Relaxed structures from a DFT study of interstitial Cu at the Σ5 (001) twist grain boundary in diamond-cubic Si

They can include metastable forms and reference structures, such as a clean host or a free molecule. Learned potentials proposed many of the starting structures, and made any amorphous part.

A periodic cell (CuSi252, net moment 1 μB), relaxed in r2SCAN:
253
Lattice="8.6081 8.6081 0 -8.6081 8.6081 0 1.5371 -4.3035 33.903" pbc="T T T"
Si 1.141 3.513 0.175
Si 1.141 12.122 0.176
Si -6.318 10.159 0.415
Si 2.29 10.159 0.416
Si -2.647 10.709 0.684
Si 5.96 10.71 0.685
Si -1.781 5.955 0.908
Si -1.781 14.564 0.909
Si -3.615 7.39 1.303
Si 4.993 7.39 1.304
Si -7.919 8.693 1.302
Si 0.688 8.693 1.302
Si -5.448 5.953 1.695
Si 3.16 5.954 1.694
Si -4.58 10.706 1.917
Si 4.027 10.707 1.918
Si -0.91 1.555 2.187
Si -0.91 10.163 2.187
Si 0.244 3.514 2.426
Si 0.243 12.123 2.427
Si -6.94 7.287 2.922
Si 1.668 7.287 2.921
Si -1.317 5.186 3.043
Si -1.317 13.795 3.044
Si 3.611 4.063 3.053
Si -3.725 8.905 3.136
Si 4.884 8.905 3.137
Si 3.61 12.672 3.055
Si 1.78 3.248 4.248
Si 1.778 11.857 4.25
Si -1.873 9.742 4.278
Si 6.736 9.743 4.279
Si -3.233 4.716 4.358
Si 5.375 4.716 4.357
Si 0.058 6.451 4.377
Si 0.058 15.06 4.38
Si -5.379 8.11 4.458
Si 3.229 8.11 4.457
Si -6.125 9.988 5.635
Si 2.482 9.989 5.634
Si -2.541 2.939 5.687
Si -4.278 6.415 5.687
Si 4.329 6.415 5.686
Si -0.859 8.169 5.676
Si 7.751 8.171 5.679
Si -2.543 11.546 5.687
Si 0.896 4.77 5.772
Si 0.894 13.379 5.776
Si -2.588 7.326 7.037
Si 6.019 7.327 7.035
Si -4.332 10.757 7.016
Si 4.275 10.758 7.012
Si 0.836 0.481 7.057
Si -0.844 3.835 7.065
Si -5.967 5.575 7.093
Si 2.64 5.574 7.092
Si 0.833 9.086 7.052
Si -0.849 12.442 7.067
Si 3.45 3.848 8.432
Si -1.728 5.591 8.374
Si 6.872 5.591 8.376
Si -6.845 7.34 8.385
Si 1.763 7.34 8.382
Si -3.461 9.037 8.396
Si 5.146 9.039 8.392
Si 3.453 12.457 8.431
Si -0.014 2.149 8.48
Si -0.017 10.751 8.476
Si 0.018 6.456 9.706
Si 0.015 15.062 9.701
Si -1.761 1.267 9.8
Si 1.735 3.009 9.81
Si -3.438 4.751 9.752
Si 5.158 4.756 9.756
Si -5.144 8.173 9.796
Si 3.462 8.177 9.791
Si -1.761 9.871 9.806
Si 1.733 11.614 9.799
Si -2.631 3.029 11.099
Si 0.852 4.77 11.117
Si -0.829 8.123 11.134
Si 7.77 8.122 11.121
Si 2.589 9.888 11.149
Si -2.638 11.639 11.095
Si 0.845 13.367 11.104
Si 2.589 1.276 11.154
Si -4.26 6.449 11.163
Si 4.334 6.457 11.17
Si -0.883 3.835 12.417
Si -0.894 12.447 12.413
Si 0.86 0.419 12.508
Si 4.278 2.191 12.499
Si -6.049 5.634 12.465
Si 2.541 5.675 12.499
Si 6.125 7.231 12.547
Si 0.861 9.049 12.512
Si 4.28 10.797 12.497
Si -2.473 7.216 12.556
Si -3.204 9.116 13.718
Si 5.373 9.105 13.726
Si -0.049 2.136 13.829
Si 3.247 3.899 13.822
Si -0.052 10.771 13.811
Si 3.236 12.489 13.828
Si -1.776 5.348 13.947
Si 6.837 5.375 13.93
Si -6.716 7.44 13.889
Si 1.87 7.474 13.913
Si -4.841 8.282 15.026
Si -3.614 4.54 15.136
Si 5.005 4.565 15.127
Si 3.722 8.316 15.056
Si 1.317 12.045 15.147
Si 1.345 3.435 15.16
Si -1.684 1.321 15.272
Si -1.658 9.931 15.268
Cu 1.696 0.934 15.447
Si -0.259 5.083 15.787
Si -0.236 13.734 15.753
Si 0.931 -1.512 16.013
Si 0.906 7.043 16.004
Si -4.026 6.496 16.288
Si 4.58 6.518 16.278
Si -3.171 2.658 16.5
Si 5.457 2.674 16.478
Si -0.692 -0.063 16.903
Si 3.642 1.222 16.924
Si -0.688 8.523 16.89
Si 3.606 9.831 16.888
Si 1.798 2.679 17.332
Si 1.772 11.266 17.282
Si -5.964 6.503 17.516
Si 2.645 6.526 17.51
Si -2.292 7.064 17.783
Si 6.307 7.069 17.789
Si -1.151 5.098 18.035
Si 7.469 5.113 18.008
Si 0.285 1.334 18.53
Si 0.287 9.929 18.513
Si -2.707 3.421 18.642
Si 5.907 3.435 18.627
Si 2.217 13.149 18.649
Si 2.231 4.588 18.678
Si -5.115 8.297 18.74
Si 3.501 8.325 18.726
Si 0.389 13.979 19.84
Si 0.383 5.376 19.857
Si -3.255 7.479 19.879
Si 5.343 7.479 19.881
Si -1.328 2.164 19.984
Si -4.625 3.894 19.956
Si 3.995 3.9 19.96
Si -1.326 10.774 19.963
Si 1.85 0.507 20.06
Si 1.851 9.116 20.053
Si 1.097 -1.375 21.225
Si 1.094 7.243 21.23
Si 2.95 2.2 21.296
Si -3.93 5.672 21.282
Si 4.678 5.676 21.291
Si -2.253 9.067 21.27
Si 6.353 9.057 21.276
Si 2.945 10.805 21.297
Si -0.484 3.84 21.379
Si -0.485 12.449 21.366
Si -0.555 -0.467 22.633
Si -5.723 6.463 22.608
Si 2.881 6.461 22.611
Si -0.559 8.149 22.634
Si 4.638 1.295 22.655
Si 1.26 3.037 22.707
Si -2.236 4.767 22.658
Si 6.377 4.766 22.657
Si 4.635 9.9 22.656
Si 1.256 11.648 22.704
Si 0.354 1.27 23.985
Si -3.115 3.031 24.004
Si 5.495 3.032 24.005
Si -6.525 4.765 24.043
Si 2.082 4.764 24.046
Si -1.396 6.466 24.033
Si 7.215 6.463 24.035
Si -4.858 8.179 23.992
Si 3.747 8.178 23.994
Si 0.351 9.883 23.987
Si -1.375 2.155 25.344
Si -1.376 10.765 25.347
Si 2.051 0.435 25.384
Si -4.813 3.882 25.403
Si 3.796 3.883 25.404
Si 0.337 5.611 25.373
Si 8.948 5.611 25.374
Si -3.135 7.318 25.357
Si 5.474 7.316 25.355
Si 2.049 9.044 25.384
Si 1.194 -1.294 26.732
Si -2.264 0.434 26.7
Si -0.519 3.881 26.721
Si 8.09 3.883 26.722
Si -3.943 5.608 26.748
Si 4.666 5.608 26.749
Si 1.192 7.314 26.731
Si -2.264 9.043 26.702
Si 2.908 2.161 26.76
Si 2.907 10.769 26.76
Si -0.552 -0.449 28.059
Si 4.646 1.285 28.102
Si 1.179 3.046 28.119
Si -2.218 4.746 28.111
Si 6.391 4.747 28.112
Si -5.682 6.461 28.072
Si 2.925 6.461 28.071
Si -0.552 8.159 28.061
Si 4.647 9.893 28.101
Si 1.179 11.654 28.12
Si 3.766 -0.45 29.45
Si 0.273 1.279 29.396
Si -3.105 3.024 29.449
Si 5.504 3.024 29.45
Si 3.766 8.158 29.449
Si 0.273 9.887 29.397
Si -6.52 4.782 29.473
Si 2.087 4.782 29.472
Si -1.352 6.461 29.495
Si 7.256 6.462 29.496
Si 2.014 0.477 30.73
Si 2.015 9.085 30.73
Si -1.414 2.118 30.806
Si 7.194 2.119 30.807
Si -4.824 3.862 30.831
Si 3.784 3.863 30.831
Si -3.146 7.248 30.821
Si 5.462 7.249 30.821
Si 0.435 -2.919 30.88
Si 0.435 5.688 30.88
Si -0.318 3.809 32.048
Si 8.29 3.809 32.049
Si -2.453 0.419 32.145
Si 2.857 2.151 32.13
Si -2.452 9.027 32.145
Si 2.857 10.759 32.13
Si -3.815 5.44 32.227
Si 4.793 5.441 32.227
Si 1.141 -1.05 32.258
Si 1.141 7.558 32.258
Si -1.967 4.601 33.374
Si 6.641 4.602 33.374
Si -0.692 -0.236 33.452
Si 4.236 0.883 33.46
Si -0.692 8.372 33.452
Si 4.236 9.492 33.46
Si 1.246 2.988 33.584
Si 1.246 11.596 33.584

A periodic cell (CuSi252, net moment 1 μB), relaxed in r2SCAN:
253
Lattice="8.6081 8.6081 0 -8.6081 8.6081 0 1.5371 -4.3035 33.903" pbc="T T T"
Si 1.143 3.513 0.181
Si 1.143 12.121 0.18
Si -6.316 10.158 0.42
Si 2.292 10.159 0.42
Si -2.646 10.709 0.689
Si 5.962 10.709 0.689
Si -1.779 5.955 0.912
Si -1.779 14.563 0.913
Si -3.612 7.39 1.308
Si 4.996 7.39 1.309
Si -7.918 8.693 1.305
Si 0.69 8.694 1.306
Si -5.446 5.955 1.698
Si 3.163 5.954 1.699
Si -4.578 10.708 1.922
Si 4.029 10.707 1.922
Si -0.908 1.556 2.191
Si -0.908 10.164 2.191
Si 0.245 3.516 2.431
Si 0.246 12.124 2.431
Si -6.938 7.289 2.925
Si 1.671 7.289 2.925
Si -1.314 5.189 3.048
Si -1.314 13.796 3.048
Si 3.613 4.065 3.059
Si -3.722 8.907 3.141
Si 4.886 8.907 3.141
Si 3.612 12.673 3.058
Si 1.78 3.253 4.254
Si -1.87 9.747 4.284
Si 6.738 9.746 4.283
Si 1.781 11.86 4.254
Si -3.231 4.72 4.361
Si 5.377 4.72 4.362
Si 0.06 6.456 4.382
Si 0.06 15.063 4.383
Si -5.378 8.115 4.461
Si 3.231 8.114 4.462
Si -6.123 9.993 5.638
Si 2.485 9.993 5.639
Si -2.539 2.943 5.691
Si -4.276 6.42 5.689
Si 4.333 6.42 5.69
Si -0.856 8.175 5.683
Si 7.753 8.175 5.682
Si -2.539 11.551 5.692
Si 0.896 4.777 5.778
Si 0.897 13.384 5.779
Si -2.588 7.332 7.039
Si 6.022 7.332 7.04
Si -4.331 10.764 7.019
Si 4.278 10.764 7.018
Si 0.836 0.487 7.059
Si -0.846 3.843 7.071
Si -5.965 5.581 7.096
Si 2.642 5.581 7.095
Si 0.836 9.095 7.061
Si -0.844 12.45 7.073
Si 3.453 3.857 8.434
Si -1.733 5.599 8.38
Si 6.878 5.599 8.382
Si -6.843 7.348 8.386
Si 1.765 7.346 8.388
Si -3.46 9.043 8.398
Si 5.151 9.044 8.398
Si 3.454 12.464 8.435
Si -0.012 2.156 8.482
Si -0.013 10.763 8.486
Si 0.017 6.463 9.707
Si 0.02 15.074 9.708
Si -1.758 1.277 9.806
Si 1.736 3.02 9.81
Si -3.446 4.762 9.761
Si 5.163 4.762 9.758
Si -5.145 8.184 9.798
Si 3.466 8.182 9.796
Si -1.76 9.879 9.808
Si 1.739 11.626 9.811
Si -2.633 3.04 11.103
Si 0.848 4.776 11.119
Si -0.831 8.13 11.132
Si 7.781 8.138 11.131
Si -2.638 11.645 11.099
Si 0.853 13.385 11.118
Si 2.591 1.288 11.155
Si -4.273 6.463 11.176
Si 4.339 6.461 11.173
Si 2.594 9.894 11.154
Si -0.888 3.844 12.424
Si -0.889 12.451 12.41
Si 0.861 0.448 12.515
Si 4.277 2.201 12.506
Si -6.063 5.672 12.503
Si 2.544 5.676 12.495
Si 6.132 7.241 12.55
Si 0.863 9.046 12.509
Si 4.283 10.806 12.505
Si -2.479 7.231 12.554
Si -3.226 9.113 13.728
Si 5.382 9.112 13.736
Si -0.054 2.163 13.823
Si 3.225 3.901 13.832
Si -0.052 10.77 13.801
Si 3.238 12.503 13.836
Si -1.774 5.371 13.946
Si 6.841 5.376 13.929
Si -6.74 7.475 13.909
Si 1.879 7.475 13.908
Si -4.875 8.295 15.043
Si -3.601 4.542 15.139
Si 4.993 4.589 15.109
Si 3.725 8.323 15.057
Si 1.322 12.026 15.148
Si 1.315 3.433 15.163
Si -1.667 1.322 15.277
Si -1.665 9.943 15.259
Si -0.248 5.11 15.781
Si -0.237 13.703 15.755
Si 0.909 -1.55 16.006
Si 0.917 7.064 16.001
Si -4.027 6.504 16.272
Si 4.58 6.526 16.279
Si -3.154 2.658 16.506
Si 5.427 2.678 16.454
Si -0.692 -0.087 16.898
Si 3.583 1.221 16.858
Si -0.689 8.545 16.886
Si 3.62 9.83 16.895
Si 1.768 2.672 17.31
Si 1.788 11.264 17.287
Si -5.965 6.494 17.5
Si 2.645 6.515 17.511
Si 6.319 7.046 17.785
Si -2.315 7.101 17.775
Si -1.152 5.127 18.035
Si 7.478 5.081 18.003
Cu -3.073 9.539 18.33
Si 0.278 1.32 18.52
Si 0.304 9.927 18.517
Si -2.702 3.437 18.644
Si 5.876 3.432 18.629
Si 2.218 4.561 18.661
Si 3.504 8.316 18.727
Si 2.23 13.145 18.652
Si -5.147 8.284 18.756
Si 0.39 13.953 19.839
Si 0.385 5.373 19.856
Si -3.277 7.443 19.899
Si 5.351 7.475 19.875
Si -1.328 2.163 19.974
Si -4.624 3.877 19.964
Si 3.972 3.894 19.969
Si -1.333 10.743 19.956
Si 1.828 0.508 20.069
Si 1.859 9.106 20.063
Si 1.09 -1.392 21.222
Si 1.099 7.231 21.233
Si 2.948 2.187 21.302
Si -3.945 5.632 21.32
Si 4.68 5.672 21.286
Si -2.252 9.035 21.278
Si 6.355 9.057 21.273
Si 2.947 10.794 21.305
Si -0.481 3.833 21.377
Si -0.491 12.435 21.373
Si -0.558 -0.477 22.631
Si -5.738 6.446 22.621
Si 2.885 6.454 22.614
Si -0.55 8.131 22.645
Si 4.639 1.28 22.656
Si 1.259 3.029 22.712
Si -2.229 4.745 22.672
Si 6.372 4.756 22.657
Si 4.638 9.892 22.661
Si 1.253 11.635 22.707
Si 0.353 1.259 23.986
Si -3.111 3.015 24.017
Si 5.495 3.019 24.005
Si 2.085 4.756 24.048
Si -1.392 6.451 24.04
Si 7.213 6.453 24.035
Si -4.861 8.166 23.995
Si 3.75 8.17 23.999
Si 0.353 9.871 23.993
Si -6.534 4.751 24.052
Si -1.376 10.756 25.35
Si 2.051 0.426 25.386
Si -1.372 2.141 25.354
Si -4.813 3.873 25.407
Si 3.798 3.872 25.406
Si 0.341 5.6 25.379
Si 8.942 5.6 25.38
Si -3.134 7.307 25.358
Si 5.475 7.307 25.36
Si 2.052 9.037 25.39
Si 1.193 -1.303 26.735
Si -2.262 0.422 26.709
Si -0.516 3.871 26.727
Si 8.087 3.872 26.728
Si 1.194 7.306 26.736
Si -2.265 9.033 26.704
Si 2.908 2.152 26.763
Si -3.942 5.599 26.752
Si 4.667 5.598 26.752
Si 2.909 10.761 26.767
Si -0.55 -0.458 28.066
Si 4.647 1.277 28.105
Si 1.182 3.038 28.125
Si -2.216 4.739 28.114
Si 6.391 4.739 28.118
Si -5.681 6.454 28.075
Si 2.927 6.454 28.075
Si -0.552 8.153 28.063
Si 4.649 9.886 28.106
Si 1.18 11.648 28.124
Si 0.275 1.272 29.402
Si 0.274 9.88 29.401
Si 3.767 -0.457 29.453
Si -3.102 3.018 29.454
Si 5.503 3.017 29.455
Si -6.519 4.776 29.477
Si 2.089 4.776 29.477
Si -1.35 6.456 29.499
Si 7.258 6.454 29.502
Si 3.767 8.152 29.453
Si 2.017 0.471 30.735
Si 2.016 9.08 30.734
Si -1.411 2.114 30.811
Si 7.195 2.114 30.811
Si -4.821 3.858 30.835
Si 3.785 3.858 30.837
Si -3.144 7.244 30.824
Si 5.464 7.244 30.826
Si 0.437 -2.925 30.886
Si 0.437 5.685 30.884
Si -2.451 0.416 32.149
Si 2.858 2.147 32.135
Si -0.316 3.806 32.053
Si 8.291 3.805 32.053
Si -2.451 9.023 32.149
Si 2.858 10.755 32.133
Si -3.814 5.437 32.231
Si 4.794 5.437 32.231
Si 1.143 -1.054 32.264
Si 1.143 7.554 32.263
Si -1.965 4.601 33.378
Si 6.643 4.601 33.379
Si -0.69 -0.238 33.456
Si 4.238 0.882 33.465
Si -0.69 8.37 33.456
Si 4.238 9.49 33.464
Si 1.248 2.986 33.589
Si 1.248 11.593 33.588

A periodic cell (CuSi252, net moment 1 μB), relaxed in r2SCAN:
253
Lattice="8.6081 8.6081 0 -8.6081 8.6081 0 1.5371 -4.3035 33.903" pbc="T T T"
Si 1.143 3.517 0.183
Si 1.143 12.126 0.182
Si -6.317 10.162 0.422
Si 2.291 10.162 0.422
Si -2.647 10.714 0.693
Si 5.96 10.714 0.693
Si -1.78 5.96 0.915
Si -1.78 14.567 0.915
Si -3.614 7.394 1.31
Si 4.994 7.394 1.31
Si -7.92 8.698 1.308
Si 0.689 8.698 1.309
Si -5.448 5.958 1.701
Si 3.161 5.957 1.703
Si -4.581 10.71 1.925
Si 4.027 10.711 1.925
Si -0.911 1.559 2.194
Si -0.911 10.167 2.194
Si 0.242 3.518 2.433
Si 0.242 12.127 2.432
Si -6.942 7.291 2.927
Si 1.666 7.29 2.927
Si -1.319 13.798 3.049
Si 3.607 4.066 3.062
Si -1.319 5.19 3.05
Si -3.726 8.908 3.143
Si 4.882 8.909 3.143
Si 3.607 12.675 3.061
Si 1.774 3.252 4.256
Si -1.874 9.747 4.286
Si 6.733 9.748 4.285
Si 1.775 11.861 4.255
Si -3.236 4.721 4.363
Si 5.372 4.719 4.363
Si 0.055 6.456 4.385
Si 0.055 15.064 4.384
Si -5.382 8.115 4.462
Si 3.226 8.115 4.462
Si -6.131 9.992 5.64
Si 2.476 9.992 5.639
Si -2.548 2.942 5.693
Si -4.283 6.419 5.691
Si 4.324 6.417 5.69
Si -0.863 8.174 5.685
Si 7.745 8.174 5.684
Si -2.547 11.549 5.694
Si 0.887 4.774 5.78
Si 0.888 13.383 5.78
Si -2.595 7.33 7.042
Si 6.013 7.329 7.039
Si -4.339 10.761 7.02
Si 4.267 10.762 7.018
Si 0.828 0.485 7.061
Si -0.856 3.84 7.074
Si -5.975 5.58 7.096
Si 2.634 5.577 7.095
Si 0.828 9.092 7.062
Si -0.853 12.447 7.074
Si 3.443 3.852 8.436
Si -1.743 5.596 8.384
Si 6.866 5.595 8.382
Si -6.854 7.344 8.389
Si 1.755 7.341 8.387
Si -3.47 9.04 8.4
Si 5.136 9.039 8.395
Si 3.442 12.462 8.435
Si -0.025 2.151 8.484
Si -0.022 10.76 8.486
Si 0.008 6.459 9.71
Si 0.007 15.067 9.709
Si -1.773 1.266 9.803
Si 1.725 3.015 9.81
Si -3.459 4.758 9.761
Si 5.152 4.758 9.761
Si -5.156 8.179 9.8
Si 3.454 8.175 9.795
Si -1.769 9.877 9.808
Si 1.727 11.624 9.813
Si -2.65 3.028 11.095
Si 0.84 4.77 11.12
Si -0.842 8.127 11.134
Si 7.759 8.126 11.131
Si 2.579 9.885 11.149
Si -2.647 11.641 11.101
Si 0.837 13.38 11.123
Si 2.574 1.282 11.154
Si -4.288 6.456 11.178
Si 4.326 6.456 11.177
Si -0.903 3.832 12.41
Si -0.903 12.445 12.421
Si 0.838 0.438 12.508
Si 4.264 2.196 12.499
Si -6.079 5.666 12.508
Si 2.535 5.667 12.502
Si 0.85 9.047 12.511
Si 4.268 10.791 12.498
Si -2.494 7.23 12.552
Si 6.117 7.226 12.561
Si -3.247 9.11 13.726
Si 5.371 9.105 13.739
Si -0.072 2.156 13.814
Si 3.227 3.892 13.836
Si -0.066 10.763 13.815
Si 3.214 12.482 13.825
Si -1.787 5.36 13.927
Si 6.821 5.359 13.949
Si -6.765 7.472 13.91
Si 1.87 7.475 13.904
Si -4.918 8.335 15.036
Si 1.311 3.415 15.147
Si -3.619 4.523 15.112
Si 4.987 4.549 15.146
Si 3.718 8.312 15.061
Si 1.306 12.019 15.165
Si -1.68 1.326 15.279
Si -1.693 9.939 15.259
Si -0.247 5.095 15.742
Si -0.253 13.698 15.775
Si 0.89 -1.551 16.011
Si 0.908 7.053 15.993
Si -4.116 6.485 16.205
Si 4.57 6.514 16.286
Si -3.176 2.658 16.507
Si 5.44 2.66 16.506
Si -0.701 -0.077 16.901
Si 3.607 1.222 16.888
Si -0.705 8.505 16.86
Si 3.601 9.822 16.9
Si 1.773 2.661 17.29
Si 1.749 11.226 17.301
Si -5.989 6.495 17.519
Si 2.632 6.525 17.517
Si -2.364 7.017 17.661
Si 6.308 7.063 17.79
Si -1.157 5.074 17.981
Si 7.46 5.101 18.029
Si 0.299 1.316 18.525
Si 5.904 3.426 18.648
Si 2.225 4.555 18.641
Si 0.266 9.857 18.564
Si -2.711 3.416 18.651
Si -5.08 8.298 18.71
Si 3.495 8.319 18.744
Si 2.214 13.128 18.654
Cu -0.661 7.431 19.289
Si 0.401 5.368 19.862
Si -3.21 7.46 19.868
Si 5.348 7.481 19.884
Si 0.393 13.968 19.851
Si -1.316 2.158 19.977
Si -4.622 3.898 19.968
Si 3.982 3.902 19.962
Si -1.327 10.771 19.988
Si 1.881 0.492 20.05
Si 1.873 9.121 20.101
Si 1.107 -1.376 21.225
Si 2.952 2.197 21.297
Si -3.921 5.677 21.285
Si 4.689 5.674 21.294
Si 1.118 7.241 21.264
Si -2.245 9.06 21.282
Si 6.363 9.059 21.28
Si 2.974 10.814 21.324
Si -0.495 3.843 21.382
Si -0.474 12.445 21.383
Si -0.544 -0.464 22.634
Si -5.716 6.466 22.611
Si 2.921 6.468 22.645
Si 4.636 1.297 22.667
Si 1.265 3.047 22.702
Si -2.233 4.772 22.667
Si 6.384 4.765 22.664
Si -0.546 8.152 22.65
Si 4.659 9.906 22.676
Si 1.27 11.646 22.718
Si 0.361 1.278 23.985
Si -3.099 3.036 24.021
Si 5.503 3.034 24.014
Si -1.385 6.468 24.043
Si 7.225 6.466 24.039
Si -4.855 8.181 24.001
Si 3.777 8.187 24.02
Si 0.365 9.884 24.003
Si -6.512 4.768 24.051
Si 2.098 4.764 24.052
Si 2.056 0.44 25.389
Si -1.36 2.161 25.356
Si -4.803 3.885 25.413
Si 3.806 3.883 25.414
Si 0.35 5.612 25.378
Si 8.958 5.614 25.378
Si -3.128 7.32 25.363
Si 5.496 7.324 25.375
Si 2.065 9.047 25.396
Si -1.367 10.767 25.355
Si 1.2 -1.289 26.739
Si -2.246 0.441 26.717
Si -0.505 3.886 26.731
Si 8.098 3.887 26.728
Si 1.203 7.316 26.738
Si -2.257 9.044 26.709
Si 2.917 2.163 26.769
Si -3.934 5.611 26.757
Si 4.676 5.612 26.757
Si 2.918 10.773 26.771
Si -0.539 -0.443 28.075
Si 4.654 1.286 28.11
Si 1.19 3.05 28.129
Si -2.208 4.75 28.118
Si 6.399 4.75 28.12
Si -5.675 6.465 28.078
Si 2.935 6.465 28.079
Si -0.544 8.161 28.066
Si 4.657 9.897 28.11
Si 1.187 11.658 28.127
Si 0.284 1.284 29.409
Si 0.279 9.89 29.403
Si 3.772 -0.447 29.458
Si -3.097 3.028 29.458
Si 5.51 3.027 29.457
Si -6.515 4.787 29.48
Si 2.097 4.786 29.481
Si -1.344 6.465 29.503
Si 7.263 6.466 29.505
Si 3.773 8.163 29.457
Si 2.023 0.481 30.741
Si 2.02 9.089 30.737
Si -1.407 2.123 30.815
Si 7.2 2.121 30.814
Si -4.818 3.866 30.838
Si 3.791 3.866 30.839
Si -3.14 7.251 30.828
Si 5.467 7.253 30.829
Si 0.44 -2.916 30.889
Si 0.442 5.692 30.887
Si 2.863 2.156 32.14
Si -0.314 3.814 32.057
Si 8.293 3.813 32.056
Si 2.86 10.763 32.137
Si -2.449 0.424 32.152
Si -3.812 5.444 32.234
Si 4.797 5.445 32.234
Si -2.449 9.03 32.152
Si 1.145 -1.046 32.266
Si 1.145 7.562 32.264
Si -1.964 4.606 33.382
Si 6.643 4.606 33.381
Si -0.689 -0.233 33.459
Si 4.24 0.886 33.468
Si -0.689 8.375 33.458
Si 4.238 9.495 33.466
Si 1.249 2.991 33.592
Si 1.248 11.599 33.591
